Relaxed surfaces of BClF10 (P4/n)

Miller indices refer to the conventional cell with roughly a = 7.2 Å, c = 5.8 Å. A slab's termination, or an adsorbate's site, needn't be the most stable one. Unless it was free, the lattice is the bulk crystal's, which may come from another functional.

A (112) slab (10 B, 10 Cl and 100 F atoms), relaxed in r2SCAN with the first 44 atoms held:
120
Lattice="10.2684 0 0 0 11.719 0 0 0 25.9113" pbc="T T F"
F 1.912 10.37 10.553
F 0 0.67 10.841
F 8.789 7.228 10.964
F 5.134 6.678 11.11
Cl 0 6.743 11.23
F 6.765 8.975 11.32
F 0.553 2.717 11.494
F 1.479 6.259 11.496
F 3.222 8.729 11.456
B 2.567 9.942 11.719
B 7.701 9.942 11.719
F 8.789 1.906 11.941
F 9.715 5.448 11.943
F 7.046 11.155 11.981
F 3.504 10.909 12.117
Cl 0 1.422 12.207
F 5.134 1.487 12.327
F 1.479 0.937 12.474
F 0 7.495 12.597
F 1.631 9.761 12.748
F 9.715 0.125 12.92
F 8.357 9.514 12.884
F 5.687 3.541 12.991
F 7.046 5.871 13.027
F 3.504 5.625 13.163
F 5.134 7.89 13.315
F 3.655 2.729 13.438
F 0 2.179 13.585
Cl 5.134 2.245 13.704
F 1.631 4.476 13.794
F 8.357 4.23 13.93
F 6.613 1.76 13.971
F 5.687 9.938 13.969
B 2.567 5.443 14.193
B 7.701 5.443 14.193
F 4.581 0.949 14.417
F 3.655 9.126 14.415
F 1.912 6.657 14.456
F 8.638 6.41 14.591
Cl 5.134 8.642 14.682
F 0 8.708 14.801
F 6.613 8.157 14.948
F 5.134 2.996 15.071
F 3.222 5.016 15.358
F 1.978 6.832 5.873
F 9.946 10.454 6.188
F 3.315 8.513 6.614
B 2.218 7.795 6.731
F 0.15 5.119 6.76
F 1.892 11.029 6.849
Cl 0.359 11.717 7.072
F 6.271 0.417 7.395
F 9.093 0.559 7.445
F 9.686 4.19 7.52
F 8.247 7.889 7.46
F 1.318 8.112 7.636
F 5.202 10.192 7.783
F 1.043 1.15 8.125
F 3.444 3.169 8.095
F 4.187 0.42 8.25
F 8.009 6.718 8.197
F 6.79 3.388 8.351
F 3.23 6.239 8.351
F 0.228 10.778 8.352
Cl 5.575 11.465 8.678
F 5.334 5.764 9.069
F 6.963 10.78 9.079
B 2.711 3.112 9.178
F 4.764 7.929 9.151
F 1.572 3.76 9.26
F 8.747 2.753 9.363
B 7.555 3.469 9.498
F 5.952 1.038 9.551
F 7.82 4.792 9.849
F 0.013 5.98 9.843
Cl 4.159 6.526 9.817
F 4.861 10.801 9.932
F 3.062 2.3 10.164
F 3.689 4.951 10.38
F 0.557 8.037 10.51
F 6.811 2.885 10.587
F 8.653 10.131 10.694
F 6.75 5.254 15.218
F 8.591 0.781 15.325
F 4.577 7.348 15.401
F 1.445 10.435 15.532
F 2.072 1.367 15.748
F 0.273 4.584 15.979
Cl 0.975 8.86 16.094
F 5.121 9.406 16.069
F 7.582 10.593 16.062
B 7.848 0.197 16.413
F 9.451 2.628 16.36
F 6.656 0.913 16.548
B 2.423 0.555 16.733
F 3.563 11.626 16.651
F 8.44 4.605 16.832
F 0.371 7.457 16.76
F 10.068 9.622 16.843
Cl 9.828 3.921 17.234
F 8.612 0.279 17.56
F 4.906 4.608 17.559
F 1.905 9.146 17.56
F 0.947 3.246 17.662
F 7.394 8.668 17.714
F 1.69 0.497 17.816
F 4.091 2.516 17.786
F 10.2 5.193 18.128
F 3.816 7.273 18.275
F 5.716 11.195 18.391
F 6.31 3.107 18.466
F 9.132 3.249 18.516
F 7.156 7.496 18.452
Cl 4.776 3.669 18.84
F 3.243 4.356 19.062
B 2.916 7.591 19.18
F 4.984 10.266 19.151
F 1.819 6.872 19.297
F 5.456 4.931 19.723
F 3.157 8.553 20.039

A (112) slab (10 B, 10 Cl and 100 F atoms), relaxed in r2SCAN with the first 46 atoms held:
120
Lattice="10.2684 0 0 0 11.719 0 0 0 27.1694" pbc="T T F"
F 4.581 0.949 11.335
F 3.655 9.126 11.333
F 1.912 6.657 11.373
F 8.638 6.41 11.509
Cl 5.134 8.642 11.599
F 0 8.708 11.719
F 6.613 8.157 11.865
F 5.134 2.996 11.988
F 6.765 5.262 12.14
F 3.222 5.016 12.276
F 4.581 7.346 12.312
F 1.912 1.372 12.419
F 0.553 10.761 12.383
F 8.638 1.126 12.555
F 0 3.392 12.707
F 8.789 9.95 12.83
F 5.134 9.4 12.977
Cl 0 9.465 13.096
F 6.765 11.697 13.186
F 3.222 11.45 13.322
F 0.553 5.439 13.36
F 1.479 8.981 13.363
B 2.567 0.945 13.585
B 7.701 0.945 13.585
F 7.046 2.158 13.848
F 8.789 4.628 13.807
F 9.715 8.169 13.809
F 3.504 1.912 13.983
Cl 0 4.143 14.073
F 5.134 4.209 14.193
F 1.479 3.659 14.34
F 0 10.217 14.463
F 1.631 0.763 14.615
F 8.357 0.517 14.75
F 9.715 2.847 14.786
F 5.687 6.263 14.858
F 7.046 8.593 14.894
F 3.504 8.347 15.029
F 5.134 10.612 15.181
F 3.655 5.451 15.304
F 0 4.901 15.451
Cl 5.134 4.966 15.57
F 1.631 7.198 15.661
F 5.687 0.94 15.835
F 6.613 4.482 15.837
F 8.357 6.952 15.796
F 8.984 7.269 7.037
F 0.743 6.277 7.069
F 10.183 0.968 7.64
F 0.551 8.475 7.562
F 1.784 10.537 7.642
F 8.641 10.33 7.736
Cl 10.149 7.147 8.125
F 0.562 2.939 8.501
F 6.809 9.19 8.49
F 3.261 9.037 8.553
F 9.486 5.793 8.653
B 7.665 10.25 8.72
B 2.484 10.151 8.797
F 6.982 11.462 8.841
F 8.779 2.141 8.93
Cl 10.253 1.569 9.111
F 9.289 7.985 9.147
F 5.088 1.51 9.228
F 1.036 6.994 9.202
F 3.307 11.233 9.203
F 1.477 1.017 9.266
F 9.667 0.221 9.703
F 1.564 9.887 9.828
F 5.643 3.562 9.906
F 7.035 5.888 9.952
F 8.315 10.014 9.992
F 3.515 5.631 10.088
F 5.137 7.894 10.234
F 3.621 2.732 10.387
F 0.05 2.196 10.554
Cl 5.112 2.252 10.622
F 1.642 4.477 10.698
F 8.349 4.237 10.826
F 6.598 1.775 10.854
F 5.679 9.945 10.9
B 2.586 5.437 11.099
B 7.694 5.45 11.104
B 2.575 8.158 16.065
B 7.683 8.171 16.071
F 3.671 0.115 16.316
F 4.589 3.663 16.27
F 1.92 9.371 16.343
F 8.626 9.132 16.472
Cl 5.156 11.356 16.547
F 10.219 11.412 16.615
F 6.647 10.876 16.782
F 5.131 5.715 16.935
F 6.753 7.977 17.081
F 1.954 3.594 17.177
F 3.234 7.72 17.217
F 8.705 3.721 17.342
F 4.626 10.046 17.263
F 0.602 1.668 17.466
F 5.181 0.38 17.942
F 8.791 0.873 17.903
F 6.961 2.375 17.967
F 0.979 5.623 18.023
F 9.232 6.615 17.967
Cl 0.016 0.321 18.059
F 1.489 11.467 18.24
F 3.287 2.147 18.328
B 2.604 3.359 18.449
B 7.784 3.458 18.372
F 0.782 7.816 18.516
F 7.007 4.572 18.617
F 3.459 4.418 18.68
F 9.707 10.67 18.668
Cl 0.119 6.461 19.045
F 1.627 3.278 19.433
F 0.085 0.921 19.529
F 8.484 3.072 19.528
F 9.717 5.133 19.607
F 1.284 6.34 20.133
F 9.525 7.332 20.1

A (102) slab (8 B, 8 Cl and 80 F atoms), relaxed in r2SCAN with the first 36 atoms held:
96
Lattice="7.2609 0 0 0 15.5813 0 0 0 24.4145" pbc="T T F"
F 6.101 3.733 10.235
B 5.446 9.169 10.233
F 2.014 6.54 10.382
F 1.815 9.318 10.615
F 5.644 10.514 10.585
F 1.815 1.639 10.903
F 5.446 13.316 10.88
F 1.616 4.441 11.198
F 5.446 5.637 11.167
F 5.247 8.416 11.401
B 1.815 5.786 11.549
F 1.16 11.222 11.548
F 3.252 10.494 11.832
F 4.791 15.225 11.825
F 4.32 2.292 12.034
Cl 1.815 9.883 12.069
F 6.882 14.496 12.108
F 6.571 1.922 12.178
F 0.69 6.267 12.237
F 0.378 9.273 12.306
Cl 5.446 13.886 12.345
F 2.941 5.896 12.381
F 2.47 8.544 12.59
F 4.009 13.276 12.583
B 5.446 2.402 12.865
F 6.101 12.547 12.866
F 2.014 15.354 13.014
F 1.815 2.551 13.247
F 5.644 3.747 13.217
F 5.446 6.549 13.512
F 1.815 10.453 13.534
F 1.616 13.256 13.83
F 5.446 14.451 13.799
F 5.247 1.649 14.033
F 1.16 4.455 14.18
B 1.815 14.6 14.181
F 6.827 10.961 6.113
F 4.6 10.238 6.413
Cl 5.365 11.72 6.36
F 6.163 13.204 6.504
F 4.377 0.248 6.582
F 3.888 12.498 6.815
F 2.258 7.465 7.308
F 1.405 3.645 7.478
B 5.049 0.412 7.694
F 1.591 0.268 7.871
F 5.788 1.492 7.857
F 5.622 11.54 7.93
F 1.413 12.93 7.933
F 1.127 7.915 8
F 2.012 10.732 8.002
F 5.371 4.466 8.243
B 2.135 11.958 8.44
F 5.042 15.058 8.618
F 1.518 3.981 8.848
F 3.221 1.647 8.966
F 4.697 6.379 9.206
Cl 1.65 1.046 9.373
F 6.814 5.706 9.426
F 4.315 9.065 9.422
F 2.893 12.208 9.496
F 6.577 8.702 9.563
Cl 5.402 5.066 9.732
F 0.238 0.264 9.817
F 2.425 15.314 9.892
F 3.989 4.417 10.007
F 3.271 3.771 14.407
F 4.836 8.455 14.523
F 7.023 7.925 14.597
Cl 1.859 3.122 14.682
F 4.368 11.562 14.918
F 0.683 15.067 14.852
F 0.447 2.482 14.989
Cl 5.61 7.142 15.041
F 2.946 14.705 14.992
F 2.564 1.81 15.209
F 4.04 6.541 15.448
F 5.743 4.207 15.566
F 2.219 8.712 15.796
B 5.126 11.811 15.975
F 1.89 3.722 16.172
F 6.134 0.273 16.415
F 5.248 13.037 16.413
F 5.67 7.92 16.544
F 5.848 10.84 16.481
F 1.639 12.229 16.485
F 1.473 6.696 16.558
B 2.212 7.776 16.721
F 5.856 4.543 16.936
F 5.003 0.723 17.106
F 3.373 11.272 17.599
F 2.884 7.94 17.833
F 1.098 10.566 17.911
F 2.661 13.531 18.001
Cl 1.896 12.05 18.055
F 0.434 12.808 18.301

A (101) slab (6 B, 6 Cl and 60 F atoms), relaxed in r2SCAN with the first 27 atoms held:
72
Lattice="7.2609 0 0 0 9.1987 0 0 0 27.1577" pbc="T T F"
F 4.32 5.158 11.228
F 5.446 0.462 11.427
F 6.571 4.845 11.472
F 4.791 2.561 11.785
F 5.644 6.891 11.945
B 5.446 5.502 11.993
F 6.882 1.944 12.266
F 1.815 5.754 12.317
Cl 5.446 1.427 12.667
F 1.16 7.845 12.666
F 2.014 3.024 12.888
F 4.009 0.91 13.07
F 3.252 7.228 13.146
F 5.247 5.114 13.328
F 6.101 0.293 13.55
Cl 1.815 6.711 13.548
F 5.446 2.385 13.899
F 0.378 6.194 13.95
B 1.815 2.636 14.222
F 1.616 1.247 14.27
F 2.47 5.577 14.43
F 0.69 3.294 14.743
F 1.815 7.676 14.789
F 2.941 2.98 14.988
F 4.32 8.626 15.686
F 5.446 3.929 15.884
F 6.571 8.312 15.93
F 6.296 1.858 6.804
F 4.037 2.13 6.808
F 3.573 6.391 6.939
F 4.677 8.478 7.316
Cl 5.133 6.855 7.42
B 5.168 1.989 7.46
F 1.572 3.569 7.486
F 5.528 5.197 7.686
F 6.602 7.303 8.065
F 1.51 8.937 8.385
F 5.173 2.046 8.774
F 3.144 4.363 8.899
F 1.068 5.197 8.949
F 4.568 6.864 8.902
Cl 1.686 3.749 9.08
F 2.321 2.281 9.213
F 0.222 3.135 9.235
B 1.838 8.78 9.717
F 3.074 0.262 9.972
F 2.034 7.436 10.046
F 0.855 0.145 10.541
F 1.789 3.917 10.641
F 4.916 6.082 15.7
B 5.431 8.794 16.384
F 6.935 5.618 16.596
F 1.382 1.231 16.95
Cl 5.35 5.203 16.97
F 3.712 4.896 17.183
F 5.416 0.362 17.448
F 2.167 7.403 17.385
F 1.389 3.388 17.549
F 3.28 2.186 17.714
F 5.182 6.64 17.854
Cl 1.788 2.038 18.262
B 1.625 7.19 18.649
F 0.289 1.899 18.82
F 0.382 7.781 18.756
F 1.578 5.821 18.947
F 2.194 0.65 18.997
F 2.193 2.869 19.576
F 6.865 4.765 19.603
F 2.504 7.778 19.623
F 5.677 4.068 19.936
F 4.676 0.195 20.31
F 5.216 1.486 20.279

A (111) slab (6 B, 6 Cl and 60 F atoms), relaxed in r2SCAN with the first 24 atoms held:
72
Lattice="9.1987 0 0 3.4674 8.5201 0 0 0 24.5544" pbc="T T F"
F 7.508 7.354 10.569
F 6.472 2.571 10.826
F 9.642 4.521 10.777
Cl 5.955 4.006 11.236
F 10.105 7.464 11.29
F 12.204 8.209 11.327
F 5.438 5.441 11.645
F 9.372 2.421 11.665
F 2.22 3.458 11.747
B 10.03 3.653 11.81
B 7.164 7.913 11.81
F 5.775 8.107 11.873
F 4.354 0.625 11.955
F 2.557 6.125 11.976
F 4.99 3.356 12.293
F 7.089 4.102 12.33
Cl 11.239 7.56 12.385
F 7.255 0.475 12.794
F 7.552 7.045 12.843
F 9.686 4.212 13.051
F 10.281 6.916 13.434
F 3.174 7.657 13.479
F 1.353 1.577 13.94
F 3.445 2.317 13.985
F 8.961 6.014 6.103
F 9.438 3.707 6.428
F 7.774 0.48 6.715
Cl 8.144 4.732 6.795
F 1.186 1.113 7.305
F 6.946 5.792 7.343
F 4.037 6.948 7.284
F 3.051 2.304 7.58
F 7.409 3.472 7.676
F 3.095 0.092 7.842
F 2.849 5.052 7.798
B 7.295 0.151 7.937
F 5.944 0.229 8.071
F 8.926 5.072 8.148
B 3.191 6.324 8.149
F 11.052 7.112 8.106
Cl 2.242 1.262 8.461
F 7.98 0.733 8.977
F 1.402 2.447 9.075
F 1.457 0.229 9.334
F 3.621 6.412 9.458
F 3.308 1.426 9.617
F 4.817 3.906 10.14
F 6.912 4.653 10.178
F 6.198 2.205 14.422
F 4.322 5.069 14.395
F 3.002 0.233 14.629
Cl 2.486 1.673 15.034
F 8.702 5.757 15.046
F 6.552 5.123 15.271
F 6.021 0.159 15.441
F 1.974 3.116 15.444
F 7.998 1.329 15.523
B 6.588 1.438 15.534
F 2.393 5.648 15.473
B 3.788 5.599 15.61
F 4.311 6.885 15.785
F 8.219 3.715 15.869
F 1.512 1.021 16.105
F 3.627 1.771 16.132
Cl 7.815 5.214 16.233
F 7.425 6.71 16.617
F 6.172 2.061 16.707
F 4.142 4.772 16.662
F 9.072 5.311 17.208
F 6.935 4.688 17.443
F 10.561 7.656 17.4
F 11.175 6.895 18.41
